Relaxed structures: I4/m Nb5Se4(110) on P2/c GdTaO4(11-1)

4 cells of Nb5Se4(110) on 2 of GdTaO4(11-1), with [001] along [101]; the film is strained by +1.2% and −4.3% in the plane and +1.1% along its normal. The learned potential PET-MAD placed the film on the substrate, for up to three pairs of terminations. DFT then relaxed up to 6 Å on each side of the interface, with the rest of the substrate held and the rest of the film rigid, and the same atoms of each slab alone.

The interface (24 Gd, 40 Nb, 96 O, 32 Se and 24 Ta atoms), relaxed in r2SCAN+rVV10:
216
Lattice="6.959 0 0 -0.2777 13.4313 0 0 0 46.08" pbc="T T F"
O 2.691 3.651 7.117
O 6.031 10.367 7.117
O 5.067 6.422 7.431
O 1.448 13.138 7.431
O 6.576 4.017 7.55
O 2.958 10.733 7.55
O 4.558 0.164 7.859
O 0.94 6.879 7.859
O -0.021 1.599 8.237
O 3.32 8.315 8.237
Gd 4.833 2.495 8.333
Ta 1.391 2.983 8.255
Gd 3.042 6.039 8.254
Gd 1.214 9.211 8.333
Ta 4.731 9.698 8.255
Gd 6.383 12.755 8.254
Ta 6.455 5.742 8.376
Ta 2.837 12.458 8.376
O 2.727 2.035 9.198
O 6.067 8.75 9.198
O 1.343 4.57 9.306
O 4.663 4.595 9.337
O 1.045 11.311 9.337
O 4.684 11.286 9.306
O 6.349 6.176 10.327
O 2.73 12.892 10.327
O 5.127 2.012 10.539
O 2.987 6.365 10.504
O 1.509 8.728 10.539
O 6.328 13.08 10.504
O 0.88 2.491 11.188
Ta 4.647 5.11 11.232
O 4.221 9.207 11.188
Ta 1.028 11.825 11.232
Gd 2.999 1.565 11.37
Gd 6.339 8.281 11.37
Gd 1.168 4.823 11.519
Gd 4.509 11.539 11.519
Ta 6.493 1.282 11.598
Ta 2.875 7.997 11.598
O 3.285 3.913 11.667
O 6.626 10.629 11.667
O 1.217 0.072 12.319
O 6.024 4.366 12.263
O 4.557 6.788 12.319
O 2.406 11.082 12.263
O 4.766 0.2 12.497
O 1.148 6.915 12.497
O 6.367 1.757 13.516
O 2.748 8.473 13.516
O 2.957 1.885 13.694
O 1.49 4.307 13.75
O 6.298 8.6 13.694
O 4.831 11.022 13.75
Ta 4.662 0.689 14.415
O 4.215 4.76 14.383
Ta 1.044 7.405 14.415
O 0.597 11.476 14.383
Gd 6.332 3.861 14.547
Gd 2.714 10.577 14.547
Gd 1.182 0.369 14.643
Gd 4.523 7.085 14.643
Ta 2.853 3.542 14.776
O 6.64 6.186 14.807
Ta 6.193 10.257 14.776
O 3.021 12.902 14.807
O 2.406 6.64 15.441
O 5.747 13.355 15.441
O 4.558 2.346 15.497
O 0.939 9.062 15.497
O 1.148 2.474 15.675
O 4.489 9.189 15.675
O 2.748 4.031 16.694
O 6.089 10.746 16.694
O 6.298 4.158 16.872
O 4.831 6.58 16.928
O 2.679 10.874 16.872
O 1.212 13.296 16.928
O 4.215 0.318 17.561
Ta 1.044 2.963 17.593
O 0.597 7.034 17.561
Ta 4.384 9.679 17.593
Gd 2.714 6.135 17.726
Gd 6.054 12.851 17.726
Gd 4.523 2.643 17.821
Gd 0.905 9.359 17.821
O 6.64 1.744 17.985
Ta 6.193 5.815 17.954
O 3.021 8.46 17.985
Ta 2.575 12.531 17.954
O 2.406 2.198 18.619
O 5.747 8.913 18.619
O 0.939 4.62 18.675
O 4.28 11.335 18.675
O 4.488 4.747 18.853
O 0.87 11.463 18.853
O 6.089 6.305 19.872
O 2.471 13.02 19.872
O 4.805 2.148 20.114
O 2.722 6.438 20.055
O 1.238 8.853 20.111
O 5.995 13.156 20.06
O 3.966 9.292 20.72
O 0.556 2.583 20.752
Ta 4.382 5.225 20.773
Ta 0.754 11.954 20.775
Gd 2.687 1.688 20.909
Gd 6.086 8.39 20.859
Gd 0.908 4.91 21.028
Gd 4.239 11.623 20.993
Ta 2.603 8.092 21.141
O 6.358 10.736 21.137
Ta 6.144 1.383 21.152
O 3.023 4.019 21.159
O 2.122 11.192 21.801
O 0.897 0.176 21.873
O 5.734 4.507 21.853
O 4.3 6.876 21.887
O 4.412 0.268 22.038
O 0.946 6.998 22.044
O 5.968 1.904 23.048
O 2.572 8.612 23.047
O 6.176 8.717 23.106
O 2.598 1.996 23.189
O 1.211 4.387 23.289
O 4.52 10.993 23.304
O 0.326 11.526 23.843
Ta 4.269 0.722 23.973
Ta 0.868 7.468 23.975
Gd 0.764 0.452 24.14
Gd 6.104 3.953 24.128
O 3.917 4.741 24.122
Gd 2.389 10.694 24.089
Gd 4.29 7.134 24.151
Ta 5.949 10.233 24.212
Ta 2.489 3.53 24.402
O 2.587 12.995 24.441
O 6.396 6.321 24.463
O 5.379 13.336 24.8
O 2.249 6.746 24.884
O 0.835 9.134 25.04
O 4.018 2.257 25.195
O 0.76 2.53 25.174
O 4.825 9.089 25.34
Se 1.933 4.626 26.833
Se -0.182 11.423 26.827
Se 5.37 4.444 27.123
Se 3.33 11.141 27.118
Nb 0.382 2.607 27.373
Nb 3.532 2.552 27.36
Nb 1.361 9.349 27.354
Nb 5.266 9.282 27.428
Se 5.423 0.715 27.845
Se 3.373 7.447 27.819
Se 1.918 0.603 27.914
Se -0.071 7.301 27.94
Nb 0.246 4.976 29.02
Nb 3.41 5.047 29.004
Nb 1.491 11.716 29.011
Nb 5.297 11.755 29.016
Nb 5.329 2.905 29.485
Nb 3.402 9.619 29.479
Nb 1.874 2.842 29.628
Nb -0.065 9.553 29.645
Nb 0.093 0.734 29.973
Nb 3.687 0.753 29.954
Nb 1.773 7.443 29.977
Nb 5.084 7.476 29.951
Se 5.307 5.113 31.016
Se 3.405 11.824 31.012
Se 1.827 5.141 31.162
Se -0.073 11.861 31.163
Nb 0.093 3.28 31.838
Nb 3.572 3.28 31.838
Nb 1.694 9.995 31.838
Nb 5.173 9.995 31.838
Se 1.852 1.272 31.962
Se 5.331 1.272 31.962
Se -0.027 7.987 31.962
Se 3.453 7.987 31.962
Se 0.078 4.41 34.203
Se 3.558 4.41 34.203
Se 1.679 11.125 34.203
Se 5.158 11.125 34.203
Nb 1.837 2.401 34.328
Nb 5.316 2.401 34.328
Nb -0.042 9.117 34.328
Nb 3.437 9.117 34.328
Se 0.111 0.551 34.997
Se 3.59 0.551 34.997
Se 1.711 7.267 34.997
Se 5.191 7.267 34.997
Nb 1.811 4.96 36.163
Nb 5.29 4.96 36.163
Nb -0.068 11.676 36.163
Nb 3.412 11.676 36.163
Nb 0.095 2.784 36.584
Nb 3.575 2.784 36.584
Nb 1.696 9.5 36.584
Nb 5.176 9.5 36.584
Nb 1.862 0.611 37.072
Nb 5.342 0.611 37.072
Nb -0.016 7.327 37.072
Nb 3.463 7.327 37.072
Se 0.082 5.039 38.267
Se 3.562 5.039 38.267
Se 1.683 11.754 38.267
Se 5.162 11.754 38.267
Nb 1.834 3.144 38.633
Nb 5.313 3.144 38.633
Nb -0.045 9.86 38.633
Nb 3.435 9.86 38.633
Se 0.107 1.201 39.084
Se 3.586 1.201 39.084
Se 1.708 7.916 39.084
Se 5.187 7.916 39.084

The strained slab of I4/m Nb5Se4(110) alone (40 Nb and 32 Se atoms), relaxed in r2SCAN+rVV10:
72
Lattice="6.959 0 0 -0.2777 13.4313 0 0 0 25.6" pbc="T T F"
Se 5.3 4.557 6.636
Se -0.036 11.27 6.633
Se 1.841 4.328 6.938
Se 3.434 11.046 6.946
Nb 1.536 9.26 7.349
Nb 3.77 2.537 7.357
Nb 6.87 2.571 7.353
Nb 5.39 9.278 7.361
Se 1.848 0.668 7.668
Se 3.484 7.373 7.683
Se 5.347 0.534 7.826
Se -0.004 7.257 7.809
Nb 3.743 4.952 8.837
Nb 1.495 11.685 8.839
Nb -0.097 4.911 8.861
Nb 5.345 11.616 8.858
Nb 1.839 2.836 9.368
Nb 3.446 9.548 9.373
Nb 5.319 2.749 9.538
Nb -0.016 9.467 9.535
Nb 3.511 0.683 9.836
Nb 1.81 7.393 9.839
Nb 0.216 0.653 9.854
Nb 5.139 7.373 9.854
Se 1.824 5.031 10.879
Se 3.427 11.751 10.875
Se 5.297 5.063 11.023
Se -0.045 11.777 11.028
Nb 0.104 3.209 11.727
Nb 3.583 3.209 11.727
Nb 1.704 9.925 11.727
Nb 5.184 9.925 11.727
Se 1.863 1.201 11.852
Se 5.342 1.201 11.852
Se -0.016 7.917 11.852
Se 3.464 7.917 11.852
Se 0.089 4.339 14.092
Se 3.568 4.339 14.092
Se 1.69 11.055 14.092
Se 5.169 11.055 14.092
Nb 1.847 2.33 14.217
Nb 5.327 2.33 14.217
Nb -0.031 9.046 14.217
Nb 3.448 9.046 14.217
Se 0.121 0.481 14.886
Se 3.601 0.481 14.886
Se 1.722 7.196 14.886
Se 5.202 7.196 14.886
Nb 1.821 4.89 16.053
Nb 5.301 4.89 16.053
Nb -0.057 11.605 16.053
Nb 3.422 11.605 16.053
Nb 0.106 2.713 16.473
Nb 3.586 2.713 16.473
Nb 1.707 9.429 16.473
Nb 5.187 9.429 16.473
Nb 1.873 0.541 16.961
Nb 5.353 0.541 16.961
Nb -0.005 7.256 16.961
Nb 3.474 7.256 16.961
Se 0.093 4.968 18.156
Se 3.572 4.968 18.156
Se 1.694 11.684 18.156
Se 5.173 11.684 18.156
Nb 1.845 3.073 18.522
Nb 5.324 3.073 18.522
Nb -0.034 9.789 18.522
Nb 3.446 9.789 18.522
Se 0.117 1.13 18.973
Se 3.597 1.13 18.973
Se 1.718 7.846 18.973
Se 5.198 7.846 18.973
